Relaxed structures: Cmcm V2B3(010) on Pnma Ni2Si(001)

6 cells of V2B3(010) on 3 of Ni2Si(001), with [100] along [1-10]; the film is strained by +3.9% and −2.4% in the plane and −0.1% along its normal. The learned potential PET-MAD placed the film on the substrate, for up to three pairs of terminations. DFT then relaxed up to 6 Å on each side of the interface, with the rest of the substrate held and the rest of the film rigid, and the same atoms of each slab alone.

The interface (72 B, 48 Ni, 24 Si and 48 V atoms), relaxed in r2SCAN+rVV10:
192
Lattice="3.698 4.9128 0 -7.396 4.9128 0 0 0 44.8" pbc="T T F"
Ni -6.473 4.707 6.895
Ni -2.775 4.707 6.895
Ni 0.923 4.707 6.895
Si -0.926 0.964 7.379
Si -4.623 5.877 7.379
Si -0.926 5.877 7.379
Ni -4.625 3.278 7.758
Ni -0.927 3.278 7.758
Ni -4.625 8.191 7.758
Ni 0.923 1.688 8.552
Ni -2.775 6.601 8.552
Ni 0.923 6.601 8.552
Si -2.774 3.917 8.978
Si 0.924 3.917 8.978
Si -2.774 8.83 8.978
Ni -4.625 5.171 9.667
Ni -0.927 5.171 9.667
Ni 2.771 5.171 9.667
Ni -0.926 2.707 10.219
Ni -4.624 7.62 10.219
Ni -0.926 7.62 10.219
Si 0.924 1.476 10.857
Si -2.774 6.389 10.857
Si 0.924 6.389 10.857
Ni -2.775 4.104 11.251
Ni 0.923 4.104 11.251
Ni -2.775 9.017 11.251
Ni -0.924 0.84 12.084
Ni -4.622 5.753 12.084
Ni -0.925 5.753 12.084
Si -4.623 3.483 12.464
Si -0.925 3.483 12.464
Si -4.623 8.396 12.464
Ni -2.773 2.246 13.111
Ni 0.924 2.246 13.111
Ni -2.774 7.159 13.111
Ni -6.471 4.702 13.719
Ni -2.774 4.702 13.719
Ni 0.924 4.702 13.719
Si -0.924 1.026 14.365
Si -4.622 5.939 14.365
Si -0.925 5.939 14.365
Ni -4.626 8.231 14.708
Ni -4.608 3.308 14.798
Ni -0.933 3.295 14.774
Ni -2.776 6.532 15.505
Ni 0.925 1.629 15.554
Ni 0.916 6.519 15.611
Si 0.902 3.828 16.085
Si -2.755 3.864 16.114
Si -2.716 8.752 16.11
Ni 2.798 5.102 16.503
Ni -0.975 5.168 16.543
Ni -4.609 5.142 16.593
Ni -4.524 7.587 17.04
Ni -1.037 2.616 17.291
Ni -0.623 7.652 17.43
Si -2.579 6.54 17.716
Si 0.917 1.236 17.766
Si 0.798 5.723 17.782
Ni 1.162 3.407 18.546
Ni -2.601 8.898 18.569
Ni -2.292 4.539 18.715
Ni 2.64 5.398 18.966
Ni -4.372 6.101 18.964
Ni -2.841 2.319 19.393
Si -0.762 2.858 19.609
Si -4.278 4.032 19.83
Ni -1.984 6.808 19.908
Si -4.417 8.245 19.922
Ni 0.126 5.049 19.998
Ni -6.455 6.06 20.075
V -1.894 4.636 21.403
V 2.446 5.526 21.431
V 0.677 3.059 21.524
V -4.282 6.292 21.482
V -0.017 7.102 21.537
V -2.474 8.785 21.478
B -4.012 4.253 22.113
B 0.293 5.084 22.127
B -2.154 6.699 22.097
B -4.6 8.377 22.111
B -1.535 2.621 22.15
B -6.459 5.912 22.151
B -0.3 1.814 23.041
B -2.771 3.446 23.032
B 1.563 4.288 23.039
B -5.231 5.079 23.039
B -0.95 5.872 23.043
B -3.381 7.536 23.029
V -0.614 3.851 23.913
V -3.081 5.483 23.917
V 1.226 6.313 23.926
V -5.527 7.139 23.919
V -1.238 7.942 23.909
V -3.695 9.588 23.914
B -0.305 1.807 24.77
B -2.77 3.448 24.765
B 1.549 4.266 24.766
B -5.234 5.082 24.767
B -0.929 5.897 24.769
B -3.386 7.54 24.762
B -1.539 2.626 25.628
B -4.003 4.263 25.628
B 0.31 5.081 25.63
B -6.466 5.902 25.628
B -2.158 6.717 25.629
B -4.616 8.36 25.629
V 0.621 3.035 26.484
V -1.844 4.673 26.484
V 2.47 5.492 26.484
V -4.31 6.311 26.484
V 0.005 7.13 26.484
V -2.461 8.767 26.484
B -1.537 2.626 27.349
B -4.003 4.263 27.349
B 0.312 5.082 27.349
B -6.468 5.901 27.349
B -2.153 6.72 27.349
B -4.619 8.357 27.349
B -0.304 1.808 28.288
B -2.769 3.445 28.288
B 1.545 4.264 28.288
B -5.235 5.083 28.288
B -0.92 5.902 28.288
B -3.386 7.539 28.288
V -0.612 3.855 28.944
V -3.078 5.492 28.944
V 1.237 6.311 28.944
V -5.543 7.13 28.944
V -1.228 7.949 28.944
V -3.694 9.586 28.944
V -0.305 1.807 30.592
V -2.77 3.445 30.592
V 1.544 4.264 30.592
V -5.235 5.083 30.592
V -0.921 5.902 30.592
V -3.386 7.539 30.592
B -0.612 3.854 31.248
B -3.077 5.492 31.248
B 1.237 6.311 31.248
B -5.543 7.129 31.248
B -1.228 7.948 31.248
B -3.694 9.586 31.248
B 0.621 3.036 32.187
B -1.845 4.673 32.187
B 2.47 5.492 32.187
B -4.31 6.311 32.187
B 0.004 7.13 32.187
B -2.461 8.768 32.187
V -1.536 2.626 33.052
V -4.002 4.264 33.052
V 0.313 5.083 33.052
V -6.467 5.901 33.052
V -2.153 6.72 33.052
V -4.618 8.358 33.052
B 0.62 3.035 33.912
B -1.845 4.673 33.912
B 2.469 5.492 33.912
B -4.311 6.311 33.912
B 0.004 7.129 33.912
B -2.462 8.767 33.912
B -0.613 3.854 34.768
B -3.078 5.492 34.768
B 1.236 6.31 34.768
B -5.543 7.129 34.768
B -1.229 7.948 34.768
B -3.694 9.585 34.768
V -0.304 1.808 35.592
V -2.769 3.445 35.592
V 1.545 4.264 35.592
V -5.235 5.083 35.592
V -0.92 5.902 35.592
V -3.386 7.539 35.592
B -0.612 3.854 36.498
B -3.077 5.491 36.498
B 1.237 6.31 36.498
B -5.543 7.129 36.498
B -1.228 7.948 36.498
B -3.694 9.585 36.498
B 0.621 3.033 37.461
B -1.844 4.67 37.461
B 2.47 5.489 37.461
B -4.31 6.308 37.461
B 0.005 7.127 37.461
B -2.461 8.764 37.461
V -1.537 2.625 37.968
V -4.002 4.263 37.968
V 0.312 5.082 37.968
V -6.468 5.9 37.968
V -2.153 6.719 37.968
V -4.619 8.357 37.968

The strained slab of Cmcm V2B3(010) alone (72 B and 48 V atoms), relaxed in r2SCAN+rVV10:
120
Lattice="3.698 4.9128 0 -7.396 4.9128 0 0 0 30.24" pbc="T T F"
V 0.614 3.039 6.884
V -1.851 4.676 6.884
V 2.463 5.495 6.883
V -4.316 6.314 6.883
V -0.002 7.133 6.883
V -2.468 8.77 6.884
B -1.543 2.629 7.434
B -4.008 4.267 7.434
B 0.306 5.086 7.433
B -6.474 5.904 7.434
B -2.159 6.723 7.433
B -4.625 8.361 7.433
B -0.31 1.81 8.368
B -2.776 3.448 8.368
B 1.539 4.267 8.368
B -5.241 5.086 8.368
B -0.927 5.904 8.368
B -3.392 7.542 8.368
V -0.618 3.857 9.279
V -3.084 5.495 9.279
V 1.231 6.314 9.279
V -5.549 7.133 9.279
V -1.235 7.951 9.279
V -3.7 9.589 9.279
B -0.31 1.81 10.116
B -2.776 3.448 10.116
B 1.539 4.267 10.116
B -5.241 5.086 10.116
B -0.927 5.904 10.116
B -3.392 7.542 10.116
B -1.543 2.629 10.977
B -4.008 4.267 10.977
B 0.306 5.086 10.977
B -6.474 5.904 10.977
B -2.159 6.723 10.977
B -4.625 8.361 10.977
V 0.615 3.039 11.833
V -1.851 4.676 11.833
V 2.463 5.495 11.833
V -4.316 6.314 11.833
V -0.002 7.133 11.833
V -2.467 8.77 11.833
B -1.544 2.629 12.698
B -4.009 4.267 12.698
B 0.305 5.085 12.698
B -6.474 5.904 12.698
B -2.16 6.723 12.698
B -4.625 8.361 12.698
B -0.31 1.811 13.637
B -2.776 3.449 13.637
B 1.539 4.267 13.637
B -5.241 5.086 13.637
B -0.927 5.905 13.637
B -3.392 7.543 13.637
V -0.619 3.858 14.293
V -3.084 5.495 14.293
V 1.23 6.314 14.293
V -5.549 7.133 14.293
V -1.235 7.952 14.293
V -3.7 9.589 14.293
V -0.311 1.811 15.941
V -2.776 3.448 15.941
V 1.538 4.267 15.941
V -5.242 5.086 15.941
V -0.927 5.905 15.941
V -3.393 7.542 15.941
B -0.619 3.857 16.597
B -3.084 5.495 16.597
B 1.23 6.314 16.597
B -5.549 7.133 16.597
B -1.235 7.951 16.597
B -3.7 9.589 16.597
B 0.614 3.039 17.537
B -1.851 4.677 17.537
B 2.463 5.495 17.537
B -4.316 6.314 17.537
B -0.002 7.133 17.537
B -2.467 8.771 17.537
V -1.543 2.629 18.402
V -4.008 4.267 18.402
V 0.306 5.086 18.402
V -6.473 5.905 18.402
V -2.159 6.723 18.402
V -4.624 8.361 18.402
B 0.613 3.039 19.261
B -1.852 4.676 19.261
B 2.462 5.495 19.261
B -4.317 6.314 19.261
B -0.003 7.133 19.261
B -2.468 8.77 19.261
B -0.619 3.857 20.117
B -3.085 5.495 20.117
B 1.23 6.314 20.117
B -5.55 7.132 20.117
B -1.236 7.951 20.117
B -3.701 9.589 20.117
V -0.31 1.811 20.941
V -2.776 3.448 20.941
V 1.539 4.267 20.941
V -5.241 5.086 20.941
V -0.927 5.905 20.941
V -3.392 7.542 20.941
B -0.619 3.857 21.847
B -3.084 5.494 21.847
B 1.23 6.313 21.847
B -5.549 7.132 21.847
B -1.235 7.951 21.847
B -3.7 9.588 21.847
B 0.614 3.036 22.81
B -1.851 4.673 22.81
B 2.463 5.492 22.81
B -4.316 6.311 22.81
B -0.002 7.13 22.81
B -2.467 8.768 22.81
V -1.543 2.628 23.317
V -4.009 4.266 23.317
V 0.306 5.085 23.317
V -6.474 5.904 23.317
V -2.16 6.722 23.317
V -4.625 8.36 23.317

The interface (72 B, 48 Ni, 24 Si and 48 V atoms), relaxed in r2SCAN+rVV10:
192
Lattice="3.698 4.9128 0 -7.396 4.9128 0 0 0 44.8" pbc="T T F"
Ni 0.925 1.605 6.975
Ni -2.773 6.518 6.975
Ni 0.925 6.518 6.975
Si -2.773 3.96 7.184
Si 0.925 3.96 7.184
Si -2.773 8.873 7.184
Ni -4.624 5.164 7.914
Ni -0.926 5.164 7.914
Ni 2.772 5.164 7.914
Ni -0.925 2.745 8.277
Ni -4.623 7.658 8.277
Ni -0.925 7.658 8.277
Si 0.926 1.534 9.143
Si -2.772 6.447 9.143
Si 0.926 6.447 9.143
Ni -2.774 4.099 9.484
Ni 0.924 4.099 9.484
Ni -2.774 9.011 9.484
Ni -0.923 0.856 10.316
Ni -4.621 5.769 10.316
Ni -0.923 5.769 10.316
Si -4.621 3.45 10.646
Si -0.923 3.449 10.646
Si -4.621 8.362 10.646
Ni -2.773 2.253 11.368
Ni 0.925 2.253 11.368
Ni -2.773 7.166 11.368
Ni -6.471 4.702 11.931
Ni -2.774 4.702 11.931
Ni 0.924 4.702 11.931
Si -0.924 1.026 12.577
Si -4.622 5.939 12.577
Si -0.925 5.939 12.577
Ni -4.623 3.296 12.957
Ni -0.925 3.296 12.957
Ni -4.623 8.209 12.957
Ni 0.924 1.616 13.794
Ni -2.774 6.529 13.794
Ni 0.924 6.529 13.794
Si -2.774 3.886 14.174
Si 0.924 3.886 14.174
Si -2.774 8.799 14.174
Ni -4.628 5.113 14.819
Ni -0.927 5.115 14.803
Ni 2.784 5.096 14.778
Ni -4.656 7.55 15.417
Ni -0.923 7.577 15.383
Ni -0.96 2.625 15.456
Si 0.921 6.262 16.041
Si 0.871 1.342 16.061
Si -2.796 6.404 16.106
Ni 0.885 3.997 16.424
Ni -2.736 4.142 16.461
Ni -2.822 8.895 16.578
Ni 2.704 5.531 17.239
Ni -4.67 5.729 17.282
Ni -0.931 5.805 17.27
Si -4.546 3.297 17.571
Si -0.873 3.52 17.716
Si -4.808 8.054 17.719
Ni -2.603 2.246 18.187
Ni 0.736 1.843 18.371
Ni -2.709 7.156 18.481
Ni 0.941 4.724 18.773
Ni -3.256 4.648 18.994
Si -5.549 4.787 19.271
Ni -3.95 9.239 19.37
Si -1.324 5.451 19.496
Si -1.507 1.234 19.9
Ni -4.722 6.871 19.882
Ni -0.628 7.6 19.907
Ni -0.34 3.265 19.986
V 0.514 1.389 21.336
V -2.654 7.219 21.29
V -2.163 3.201 21.377
V 2.197 3.956 21.371
V -4.417 4.769 21.426
V -0.049 5.559 21.435
B 0.104 3.486 22.031
B -4.794 6.819 22.007
B -0.502 7.609 22.039
B -2.311 5.21 22.074
B 2.006 6.021 22.065
B -2.97 9.22 22.055
B 1.349 2.682 22.937
B -1.099 4.348 22.942
B 3.219 5.158 22.938
B -3.55 6.022 22.943
B -1.725 8.43 22.936
B 0.756 6.826 22.975
V -0.79 2.3 23.811
V -3.256 3.952 23.847
V 1.06 4.745 23.834
V -5.712 5.571 23.822
V -1.404 6.399 23.817
V -3.882 8.033 23.818
B 1.359 2.703 24.671
B -1.1 4.345 24.677
B 3.216 5.166 24.672
B -3.56 5.994 24.677
B 0.751 6.806 24.687
B -1.722 8.436 24.674
B 0.133 3.526 25.539
B -2.331 5.168 25.539
B 1.983 5.981 25.54
B -4.8 6.804 25.541
B -0.485 7.624 25.541
B -2.95 9.259 25.536
V 0.442 1.481 26.394
V -2.023 3.118 26.394
V 2.291 3.937 26.394
V -4.488 4.756 26.394
V -0.174 5.575 26.394
V -2.639 7.213 26.394
B 0.133 3.528 27.259
B -2.332 5.165 27.259
B 1.982 5.984 27.259
B -4.797 6.803 27.259
B -0.483 7.622 27.259
B -2.948 9.259 27.259
B 1.367 2.709 28.198
B -1.099 4.347 28.198
B 3.216 5.166 28.198
B -3.564 5.985 28.198
B 0.75 6.803 28.198
B -1.715 8.441 28.198
V -0.791 2.3 28.854
V -3.256 3.938 28.854
V 1.058 4.756 28.854
V -5.721 5.575 28.854
V -1.407 6.394 28.854
V -3.872 8.032 28.854
V 1.366 2.709 30.502
V -1.099 4.347 30.502
V 3.215 5.166 30.502
V -3.565 5.984 30.502
V 0.75 6.803 30.502
V -1.716 8.441 30.502
B -0.791 2.3 31.158
B -3.256 3.937 31.158
B 1.058 4.756 31.158
B -5.721 5.575 31.158
B -1.407 6.394 31.158
B -3.872 8.031 31.158
B 0.442 1.481 32.098
B -2.023 3.119 32.098
B 2.291 3.938 32.098
B -4.488 4.756 32.098
B -0.174 5.575 32.098
B -2.639 7.213 32.098
V 0.134 3.528 32.962
V -2.331 5.166 32.962
V 1.983 5.984 32.962
V -4.796 6.803 32.962
V -0.482 7.622 32.962
V -2.947 9.26 32.962
B 0.441 1.481 33.822
B -2.024 3.118 33.822
B 2.291 3.937 33.822
B -4.489 4.756 33.822
B -0.175 5.575 33.822
B -2.64 7.213 33.822
B -0.791 2.299 34.678
B -3.257 3.937 34.678
B 1.058 4.756 34.678
B -5.722 5.574 34.678
B -1.408 6.393 34.678
B -3.873 8.031 34.678
V 1.367 2.709 35.502
V -1.099 4.347 35.502
V 3.216 5.166 35.502
V -3.564 5.985 35.502
V 0.75 6.803 35.502
V -1.715 8.441 35.502
B -0.79 2.299 36.408
B -3.256 3.937 36.408
B 1.058 4.755 36.408
B -5.721 5.574 36.408
B -1.407 6.393 36.408
B -3.872 8.031 36.408
B 0.442 1.478 37.371
B -2.023 3.116 37.371
B 2.292 3.934 37.371
B -4.488 4.753 37.371
B -0.174 5.572 37.371
B -2.639 7.21 37.371
V 0.134 3.527 37.878
V -2.332 5.165 37.878
V 1.983 5.983 37.878
V -4.797 6.802 37.878
V -0.483 7.621 37.878
V -2.948 9.259 37.878

The interface (72 B, 48 Ni, 24 Si and 48 V atoms), relaxed in r2SCAN+rVV10:
192
Lattice="3.698 4.9128 0 -7.396 4.9128 0 0 0 44.8" pbc="T T F"
Ni -4.622 5.027 6.917
Ni -0.924 5.027 6.917
Ni 2.774 5.027 6.917
Ni -0.925 2.608 7.376
Ni -4.623 7.521 7.376
Ni -0.926 7.521 7.376
Si 0.924 1.34 7.691
Si -2.774 6.252 7.691
Si 0.924 6.253 7.691
Ni -2.774 4.005 8.236
Ni 0.924 4.005 8.236
Ni -2.774 8.918 8.236
Ni -0.925 0.775 9.17
Ni -4.623 5.688 9.17
Ni -0.925 5.688 9.17
Si -4.622 3.423 9.482
Si -0.923 3.423 9.482
Si -4.622 8.336 9.482
Ni -2.773 2.183 10.133
Ni 0.925 2.183 10.133
Ni -2.773 7.096 10.133
Ni -6.473 4.636 10.722
Ni -2.775 4.636 10.722
Ni 0.923 4.636 10.722
Si -0.924 0.967 11.399
Si -4.622 5.88 11.399
Si -0.924 5.88 11.399
Ni -4.623 3.257 11.763
Ni -0.925 3.257 11.763
Ni -4.623 8.17 11.763
Ni 0.924 1.616 12.593
Ni -2.774 6.529 12.593
Ni 0.924 6.529 12.593
Si -2.774 3.886 12.973
Si 0.924 3.886 12.973
Si -2.774 8.799 12.973
Ni -4.622 5.123 13.62
Ni -0.925 5.123 13.62
Ni 2.773 5.123 13.62
Ni -0.925 2.667 14.227
Ni -4.622 7.58 14.227
Ni -0.924 7.58 14.227
Si -2.747 6.309 14.844
Si 0.91 1.447 14.87
Si 0.917 6.299 14.867
Ni 0.903 4.029 15.247
Ni -2.757 4.063 15.249
Ni -2.765 9.013 15.24
Ni -4.617 5.748 16.025
Ni -0.921 0.88 16.129
Ni -0.925 5.713 16.131
Si -4.614 3.521 16.513
Si -4.638 8.412 16.467
Si -0.939 3.446 16.602
Ni -2.818 2.23 17.044
Ni -2.779 7.177 16.992
Ni 0.912 2.173 17.158
Ni 0.902 4.68 17.584
Ni -6.567 4.661 17.74
Ni -2.642 4.739 17.714
Si -4.532 5.925 18.231
Si -0.933 1.014 18.491
Si -0.667 6.114 18.503
Ni -4.631 3.496 18.838
Ni -4.929 8.096 18.784
Ni -2.016 2.868 19.306
Si 0.171 3.312 19.322
Ni -2.62 6.762 19.371
Ni -6.09 6.147 19.83
Ni 1.034 5.415 19.934
Si -3.373 8.942 19.943
Si -3.241 4.699 20.055
V -0.578 1.046 21.414
V -1.151 5.043 21.359
V -3.064 2.612 21.462
V 1.403 3.408 21.462
V -5.35 4.206 21.501
V -3.688 6.735 21.48
B -0.833 3.037 22.131
B 1.006 5.47 22.05
B -5.774 6.274 22.066
B -1.466 7.08 22.129
B -3.886 8.793 22.108
B -3.283 4.683 22.152
B 0.409 2.204 22.995
B -2.057 3.844 23.005
B 2.259 4.686 22.995
B -4.537 5.493 23.038
B -0.228 6.263 23
B -2.677 7.932 23.017
V -1.756 1.798 23.891
V -4.216 3.42 23.901
V 0.105 4.249 23.873
V -6.688 5.071 23.882
V -2.367 5.879 23.894
V -4.833 7.536 23.902
B 0.403 2.201 24.735
B -2.056 3.844 24.741
B 2.255 4.666 24.733
B -0.215 6.289 24.738
B -2.677 7.939 24.747
B -4.529 5.481 24.751
B -0.827 3.021 25.599
B -3.293 4.659 25.607
B 1.021 5.479 25.602
B -5.761 6.301 25.604
B -1.445 7.113 25.604
B -3.912 8.757 25.602
V -0.52 0.976 26.458
V -2.986 2.613 26.458
V 1.329 3.432 26.458
V -5.451 4.251 26.458
V -1.137 5.07 26.458
V -3.602 6.707 26.458
B -0.83 3.022 27.323
B -3.295 4.66 27.323
B 1.019 5.479 27.323
B -5.76 6.298 27.323
B -1.446 7.116 27.323
B -3.911 8.754 27.323
B 0.404 2.204 28.262
B -2.062 3.842 28.262
B 2.253 4.661 28.262
B -4.527 5.479 28.262
B -0.213 6.298 28.262
B -2.678 7.936 28.262
V -1.753 1.795 28.918
V -4.219 3.432 28.918
V 0.095 4.251 28.918
V -6.684 5.07 28.918
V -2.37 5.889 28.918
V -4.835 7.526 28.918
V 0.403 2.204 30.566
V -2.062 3.842 30.566
V 2.252 4.66 30.566
V -4.528 5.479 30.566
V -0.213 6.298 30.566
V -2.679 7.936 30.566
B -1.754 1.794 31.222
B -4.219 3.432 31.222
B 0.095 4.251 31.222
B -6.684 5.069 31.222
B -2.37 5.888 31.222
B -4.835 7.526 31.222
B -0.521 0.976 32.162
B -2.986 2.614 32.162
B 1.328 3.432 32.162
B -5.451 4.251 32.162
B -1.137 5.07 32.162
B -3.602 6.708 32.162
V -0.829 3.023 33.026
V -3.294 4.66 33.026
V 1.02 5.479 33.026
V -5.759 6.298 33.026
V -1.445 7.117 33.026
V -3.91 8.754 33.026
B -0.521 0.976 33.886
B -2.987 2.613 33.886
B 1.328 3.432 33.886
B -5.452 4.251 33.886
B -1.138 5.07 33.886
B -3.603 6.707 33.886
B -1.754 1.794 34.742
B -4.22 3.432 34.742
B 0.095 4.25 34.742
B -6.685 5.069 34.742
B -2.37 5.888 34.742
B -4.836 7.526 34.742
V 0.404 2.204 35.566
V -2.062 3.842 35.566
V 2.253 4.66 35.566
V -4.527 5.479 35.566
V -0.213 6.298 35.566
V -2.678 7.936 35.566
B -1.753 1.794 36.472
B -4.219 3.431 36.472
B 0.096 4.25 36.472
B -6.684 5.069 36.472
B -2.37 5.888 36.472
B -4.835 7.525 36.472
B -0.52 0.973 37.435
B -2.986 2.61 37.435
B 1.329 3.429 37.435
B -5.451 4.248 37.435
B -1.137 5.067 37.435
B -3.602 6.705 37.435
V -0.829 3.022 37.942
V -3.295 4.659 37.942
V 1.02 5.478 37.942
V -5.76 6.297 37.942
V -1.446 7.116 37.942
V -3.911 8.753 37.942
